Relaxed structures from a DFT study of CH3C(CH2)CH2 adsorbed on Mo(111)

They can include metastable forms and reference structures, such as a clean host or a free molecule. Learned potentials proposed many of the starting structures, and made any amorphous part.

A slab (C4H7Mo84), relaxed in rev-vdW-DF2 with the first 42 atoms held:
95
Lattice="11.7814 0 0 -5.8907 10.203 0 0 0 27.5" pbc="T T F"
Mo 9.257 0.486 6
Mo 1.683 1.943 6
Mo 5.891 3.401 6
Mo -1.683 4.859 6
Mo 2.525 6.316 6
Mo 6.732 7.774 6
Mo -0.841 9.231 6
Mo 6.732 0.972 6.909
Mo -0.841 2.429 6.909
Mo 3.366 3.887 6.909
Mo 7.574 5.344 6.909
Mo 0 6.802 6.909
Mo 4.208 8.26 6.909
Mo -3.366 9.717 6.909
Mo 0 0 7.818
Mo 4.208 1.458 7.818
Mo 8.415 2.915 7.818
Mo 0.842 4.373 7.818
Mo 5.049 5.83 7.818
Mo -2.525 7.288 7.818
Mo 1.683 8.745 7.818
Mo 9.257 0.486 8.727
Mo 1.683 1.943 8.727
Mo 5.891 3.401 8.727
Mo -1.683 4.859 8.727
Mo 2.525 6.316 8.727
Mo 6.732 7.774 8.727
Mo -0.841 9.231 8.727
Mo 6.732 0.972 9.636
Mo -0.841 2.429 9.636
Mo 3.366 3.887 9.636
Mo 7.574 5.344 9.636
Mo 0 6.802 9.636
Mo 4.208 8.26 9.636
Mo -3.366 9.717 9.636
Mo 0 0 10.545
Mo 4.208 1.458 10.545
Mo 8.415 2.915 10.545
Mo 0.842 4.373 10.545
Mo 5.049 5.83 10.545
Mo -2.525 7.288 10.545
Mo 1.683 8.745 10.545
Mo 9.258 0.481 11.466
Mo 1.681 1.944 11.464
Mo 5.888 3.402 11.462
Mo -1.682 4.857 11.466
Mo 2.527 6.32 11.473
Mo 6.728 7.775 11.467
Mo -0.842 9.231 11.461
Mo 6.733 0.96 12.383
Mo -0.841 2.417 12.392
Mo 3.366 3.89 12.394
Mo 7.57 5.341 12.388
Mo 0.004 6.799 12.401
Mo 4.202 8.253 12.411
Mo -3.379 9.716 12.386
Mo 4.199 1.452 13.285
Mo 8.413 2.916 13.291
Mo 0.832 4.37 13.298
Mo 5.031 5.857 13.302
Mo -2.528 7.286 13.288
Mo 1.708 8.737 13.305
Mo 5.867 10.18 13.308
Mo 9.261 0.486 14.228
Mo 1.679 1.945 14.245
Mo 5.877 3.385 14.248
Mo 6.723 7.781 14.23
Mo -0.869 9.23 14.25
Mo -1.69 4.854 14.273
Mo 2.511 6.312 14.274
Mo 6.727 0.96 15
Mo -0.842 2.402 15.028
Mo 3.364 3.885 15.022
Mo 7.558 5.345 15.004
Mo -0.003 6.805 15.027
Mo -3.4 9.722 15.022
Mo 4.216 8.272 15.285
Mo 4.199 1.446 15.736
Mo 8.395 2.922 15.73
Mo 0.824 4.349 15.741
Mo -2.521 7.293 15.73
Mo 5.081 5.8 15.782
Mo 1.634 8.778 15.786
Mo 0.05 0.07 15.852
C 5.041 7.366 17.413
C 4.671 8.809 17.398
C 3.192 8.967 17.405
H 2.867 9.995 17.644
H 6.104 7.195 17.658
H 11.114 0.64 18.076
H 4.37 6.771 18.07
H 2.694 8.219 18.062
H -5.182 9.644 18.091
C 5.5 9.773 18.239
H 5.324 9.586 19.314

A slab (C4H7Mo84), relaxed in rev-vdW-DF2 with the first 42 atoms held:
95
Lattice="11.7814 0 0 -5.8907 10.203 0 0 0 27.5" pbc="T T F"
Mo 9.257 0.486 6
Mo 1.683 1.943 6
Mo 5.891 3.401 6
Mo -1.683 4.859 6
Mo 2.525 6.316 6
Mo 6.732 7.774 6
Mo -0.841 9.231 6
Mo 6.732 0.972 6.909
Mo -0.841 2.429 6.909
Mo 3.366 3.887 6.909
Mo 7.574 5.344 6.909
Mo 0 6.802 6.909
Mo 4.208 8.26 6.909
Mo -3.366 9.717 6.909
Mo 0 0 7.818
Mo 4.208 1.458 7.818
Mo 8.415 2.915 7.818
Mo 0.842 4.373 7.818
Mo 5.049 5.83 7.818
Mo -2.525 7.288 7.818
Mo 1.683 8.745 7.818
Mo 9.257 0.486 8.727
Mo 1.683 1.943 8.727
Mo 5.891 3.401 8.727
Mo -1.683 4.859 8.727
Mo 2.525 6.316 8.727
Mo 6.732 7.774 8.727
Mo -0.841 9.231 8.727
Mo 6.732 0.972 9.636
Mo -0.841 2.429 9.636
Mo 3.366 3.887 9.636
Mo 7.574 5.344 9.636
Mo 0 6.802 9.636
Mo 4.208 8.26 9.636
Mo -3.366 9.717 9.636
Mo 0 0 10.545
Mo 4.208 1.458 10.545
Mo 8.415 2.915 10.545
Mo 0.842 4.373 10.545
Mo 5.049 5.83 10.545
Mo -2.525 7.288 10.545
Mo 1.683 8.745 10.545
Mo 9.259 0.483 11.462
Mo 1.683 1.945 11.466
Mo 5.886 3.406 11.467
Mo -1.68 4.862 11.464
Mo 2.525 6.317 11.462
Mo 6.734 7.77 11.472
Mo -0.842 9.23 11.47
Mo 6.737 0.977 12.392
Mo -0.847 2.426 12.393
Mo 3.371 3.889 12.395
Mo 7.577 5.333 12.367
Mo -0.008 6.799 12.391
Mo 4.207 8.248 12.394
Mo -3.367 9.709 12.397
Mo 11.774 0.005 13.293
Mo 4.203 1.458 13.291
Mo 8.411 2.934 13.256
Mo 0.839 4.364 13.293
Mo 5.067 5.824 13.304
Mo -2.554 7.256 13.307
Mo 1.678 8.748 13.286
Mo -1.7 4.835 14.245
Mo 9.249 0.506 14.266
Mo 1.68 1.943 14.281
Mo 5.91 3.405 14.253
Mo 2.51 6.318 14.264
Mo 6.72 7.764 14.256
Mo -0.857 9.221 14.282
Mo 6.744 0.988 15.016
Mo -0.869 2.438 15.033
Mo 3.378 3.898 15.025
Mo -0.012 6.786 15.009
Mo 4.201 8.249 15.015
Mo -3.383 9.705 15.022
Mo 7.541 5.298 15.16
Mo 11.768 0.011 15.738
Mo 4.199 1.443 15.729
Mo 0.847 4.373 15.74
Mo 1.674 8.742 15.73
Mo 4.982 5.836 15.796
Mo -2.469 7.354 15.763
Mo 8.407 2.855 15.87
C 6.756 5.518 17.338
C 7.905 4.676 17.674
H 5.799 5.021 17.663
H 6.825 6.535 17.753
C 7.787 3.274 17.946
H -2.538 6.417 17.867
H -1.727 4.833 18.022
H 6.782 2.853 18.056
C -2.66 5.372 18.238
H 8.55 2.825 18.596
H -2.769 5.471 19.334

A slab (C4H7Mo84), relaxed in rev-vdW-DF2 with the first 42 atoms held:
95
Lattice="11.7814 0 0 -5.8907 10.203 0 0 0 27.5" pbc="T T F"
Mo 9.257 0.486 6
Mo 1.683 1.943 6
Mo 5.891 3.401 6
Mo -1.683 4.859 6
Mo 2.525 6.316 6
Mo 6.732 7.774 6
Mo -0.841 9.231 6
Mo 6.732 0.972 6.909
Mo -0.841 2.429 6.909
Mo 3.366 3.887 6.909
Mo 7.574 5.344 6.909
Mo 0 6.802 6.909
Mo 4.208 8.26 6.909
Mo -3.366 9.717 6.909
Mo 0 0 7.818
Mo 4.208 1.458 7.818
Mo 8.415 2.915 7.818
Mo 0.842 4.373 7.818
Mo 5.049 5.83 7.818
Mo -2.525 7.288 7.818
Mo 1.683 8.745 7.818
Mo 9.257 0.486 8.727
Mo 1.683 1.943 8.727
Mo 5.891 3.401 8.727
Mo -1.683 4.859 8.727
Mo 2.525 6.316 8.727
Mo 6.732 7.774 8.727
Mo -0.841 9.231 8.727
Mo 6.732 0.972 9.636
Mo -0.841 2.429 9.636
Mo 3.366 3.887 9.636
Mo 7.574 5.344 9.636
Mo 0 6.802 9.636
Mo 4.208 8.26 9.636
Mo -3.366 9.717 9.636
Mo 0 0 10.545
Mo 4.208 1.458 10.545
Mo 8.415 2.915 10.545
Mo 0.842 4.373 10.545
Mo 5.049 5.83 10.545
Mo -2.525 7.288 10.545
Mo 1.683 8.745 10.545
Mo 9.251 0.487 11.469
Mo 1.678 1.943 11.453
Mo 5.895 3.409 11.463
Mo -1.684 4.859 11.467
Mo 2.53 6.318 11.468
Mo 6.736 7.775 11.469
Mo -0.84 9.224 11.462
Mo 6.721 0.97 12.405
Mo -0.852 2.425 12.381
Mo 3.374 3.889 12.359
Mo 7.573 5.343 12.397
Mo 0.002 6.792 12.405
Mo 4.209 8.261 12.408
Mo -3.359 9.705 12.361
Mo 4.204 1.455 13.249
Mo 8.407 2.906 13.298
Mo 0.857 4.376 13.291
Mo 5.033 5.825 13.301
Mo -2.526 7.3 13.3
Mo 1.675 8.751 13.306
Mo -5.884 10.193 13.293
Mo 1.677 1.939 14.132
Mo 9.253 0.481 14.289
Mo 5.869 3.381 14.267
Mo -1.681 4.861 14.285
Mo 2.516 6.307 14.279
Mo 6.726 7.776 14.28
Mo -0.851 9.255 14.272
Mo 6.675 0.982 15.048
Mo -0.831 2.427 15.012
Mo 7.565 5.338 15.017
Mo -0.001 6.788 15.035
Mo 4.206 8.269 15.039
Mo 3.364 3.859 15.065
Mo -3.358 9.734 15.068
Mo 8.395 2.91 15.739
Mo 5.078 5.865 15.746
Mo -2.507 7.24 15.748
Mo 1.669 8.749 15.746
Mo 0.004 0.043 15.768
Mo 0.827 4.317 15.769
Mo 4.057 1.488 15.886
C 2.299 0.528 17.277
H 1.209 0.868 17.311
C 2.768 3.026 17.275
H 1.628 3.102 17.311
C 3.117 1.668 17.768
H 3.209 3.806 17.91
H -3.462 9.844 17.911
C 3.946 1.514 19.019
H 4.41 0.517 19.07
H 4.745 2.27 19.064
H 3.313 1.638 19.918

A slab (C4H7Mo84), relaxed in rev-vdW-DF2 with the first 42 atoms held:
95
Lattice="11.7814 0 0 -5.8907 10.203 0 0 0 27.5" pbc="T T F"
Mo 9.257 0.486 6
Mo 1.683 1.943 6
Mo 5.891 3.401 6
Mo -1.683 4.859 6
Mo 2.525 6.316 6
Mo 6.732 7.774 6
Mo -0.841 9.231 6
Mo 6.732 0.972 6.909
Mo -0.841 2.429 6.909
Mo 3.366 3.887 6.909
Mo 7.574 5.344 6.909
Mo 0 6.802 6.909
Mo 4.208 8.26 6.909
Mo -3.366 9.717 6.909
Mo 0 0 7.818
Mo 4.208 1.458 7.818
Mo 8.415 2.915 7.818
Mo 0.842 4.373 7.818
Mo 5.049 5.83 7.818
Mo -2.525 7.288 7.818
Mo 1.683 8.745 7.818
Mo 9.257 0.486 8.727
Mo 1.683 1.943 8.727
Mo 5.891 3.401 8.727
Mo -1.683 4.859 8.727
Mo 2.525 6.316 8.727
Mo 6.732 7.774 8.727
Mo -0.841 9.231 8.727
Mo 6.732 0.972 9.636
Mo -0.841 2.429 9.636
Mo 3.366 3.887 9.636
Mo 7.574 5.344 9.636
Mo 0 6.802 9.636
Mo 4.208 8.26 9.636
Mo -3.366 9.717 9.636
Mo 0 0 10.545
Mo 4.208 1.458 10.545
Mo 8.415 2.915 10.545
Mo 0.842 4.373 10.545
Mo 5.049 5.83 10.545
Mo -2.525 7.288 10.545
Mo 1.683 8.745 10.545
Mo 9.255 0.489 11.467
Mo 1.684 1.942 11.466
Mo 5.894 3.406 11.472
Mo -1.681 4.854 11.463
Mo 2.524 6.317 11.462
Mo 6.724 7.769 11.466
Mo -0.837 9.235 11.464
Mo 6.734 0.973 12.394
Mo -0.845 2.423 12.395
Mo 3.369 3.886 12.397
Mo 7.58 5.345 12.369
Mo -0.01 6.799 12.389
Mo 4.208 8.249 12.393
Mo -3.366 9.701 12.392
Mo 4.198 1.454 13.291
Mo 8.4 2.951 13.307
Mo 0.84 4.374 13.29
Mo 5.065 5.827 13.305
Mo -2.537 7.264 13.255
Mo 1.676 8.743 13.289
Mo 5.886 10.199 13.291
Mo -1.69 4.873 14.245
Mo 6.748 7.754 14.249
Mo 9.243 0.488 14.277
Mo 1.676 1.942 14.28
Mo 5.886 3.41 14.259
Mo 2.514 6.315 14.262
Mo -0.86 9.211 14.269
Mo 6.72 0.979 15.014
Mo -0.848 2.438 15.017
Mo 3.373 3.892 15.021
Mo -0.032 6.801 15.026
Mo 4.208 8.238 15.022
Mo -3.365 9.685 15.018
Mo 7.557 5.387 15.165
Mo 4.197 1.436 15.735
Mo 0.853 4.371 15.736
Mo 1.665 8.74 15.735
Mo 5.873 10.201 15.727
Mo 8.448 2.816 15.766
Mo 4.986 5.844 15.797
Mo -2.511 7.332 15.872
C 6.736 5.508 17.345
C 8.129 5.808 17.674
H 6.065 6.354 17.658
H 6.386 4.551 17.764
H 8.617 3.67 17.874
H -1.753 4.77 17.964
C -3.191 7.135 17.958
H -3.939 7.924 18.097
C 8.964 4.674 18.219
H -2.299 7.229 18.592
H 8.864 4.637 19.32

A slab (C4H7Mo84), relaxed in rev-vdW-DF2 with the first 42 atoms held:
95
Lattice="11.7814 0 0 -5.8907 10.203 0 0 0 27.5" pbc="T T F"
Mo 9.257 0.486 6
Mo 1.683 1.943 6
Mo 5.891 3.401 6
Mo -1.683 4.859 6
Mo 2.525 6.316 6
Mo 6.732 7.774 6
Mo -0.841 9.231 6
Mo 6.732 0.972 6.909
Mo -0.841 2.429 6.909
Mo 3.366 3.887 6.909
Mo 7.574 5.344 6.909
Mo 0 6.802 6.909
Mo 4.208 8.26 6.909
Mo -3.366 9.717 6.909
Mo 0 0 7.818
Mo 4.208 1.458 7.818
Mo 8.415 2.915 7.818
Mo 0.842 4.373 7.818
Mo 5.049 5.83 7.818
Mo -2.525 7.288 7.818
Mo 1.683 8.745 7.818
Mo 9.257 0.486 8.727
Mo 1.683 1.943 8.727
Mo 5.891 3.401 8.727
Mo -1.683 4.859 8.727
Mo 2.525 6.316 8.727
Mo 6.732 7.774 8.727
Mo -0.841 9.231 8.727
Mo 6.732 0.972 9.636
Mo -0.841 2.429 9.636
Mo 3.366 3.887 9.636
Mo 7.574 5.344 9.636
Mo 0 6.802 9.636
Mo 4.208 8.26 9.636
Mo -3.366 9.717 9.636
Mo 0 0 10.545
Mo 4.208 1.458 10.545
Mo 8.415 2.915 10.545
Mo 0.842 4.373 10.545
Mo 5.049 5.83 10.545
Mo -2.525 7.288 10.545
Mo 1.683 8.745 10.545
Mo 9.262 0.487 11.469
Mo 1.687 1.944 11.469
Mo 5.891 3.397 11.467
Mo -1.688 4.859 11.467
Mo 2.522 6.315 11.458
Mo 6.733 7.778 11.466
Mo -0.842 9.233 11.466
Mo 6.733 0.964 12.405
Mo -0.84 2.429 12.405
Mo 3.369 3.878 12.366
Mo 7.565 5.343 12.406
Mo -0.009 6.8 12.381
Mo 4.211 8.26 12.364
Mo -3.368 9.715 12.398
Mo 4.204 1.472 13.3
Mo 8.409 2.921 13.303
Mo 0.849 4.363 13.294
Mo 5.043 5.827 13.264
Mo -2.534 7.279 13.295
Mo 1.696 8.75 13.292
Mo 5.872 10.195 13.302
Mo 2.517 6.314 14.144
Mo 9.249 0.482 14.283
Mo 1.677 1.941 14.281
Mo 5.88 3.429 14.268
Mo -1.679 4.854 14.28
Mo 6.707 7.75 14.263
Mo -0.845 9.235 14.286
Mo 6.731 0.965 15.033
Mo -0.84 2.437 15.037
Mo 7.533 5.351 15.04
Mo 0.007 6.801 15.011
Mo -3.377 9.707 15.018
Mo 3.377 3.905 15.072
Mo 4.205 8.23 15.068
Mo 0.028 0.031 15.746
Mo 4.225 1.412 15.746
Mo 8.408 2.923 15.743
Mo -2.542 7.28 15.738
Mo 0.835 4.405 15.761
Mo 1.658 8.707 15.762
Mo 4.855 5.869 15.922
C 3.115 4.905 17.361
H 2.029 5.213 17.391
C 3.592 7.404 17.366
H 2.469 7.515 17.393
H 6.097 5.64 17.753
C 3.93 6.044 17.802
H 3.283 3.998 17.955
H 4.081 8.185 17.958
C 5.237 5.794 18.498
H 5.223 4.872 19.096
H 5.556 6.65 19.109
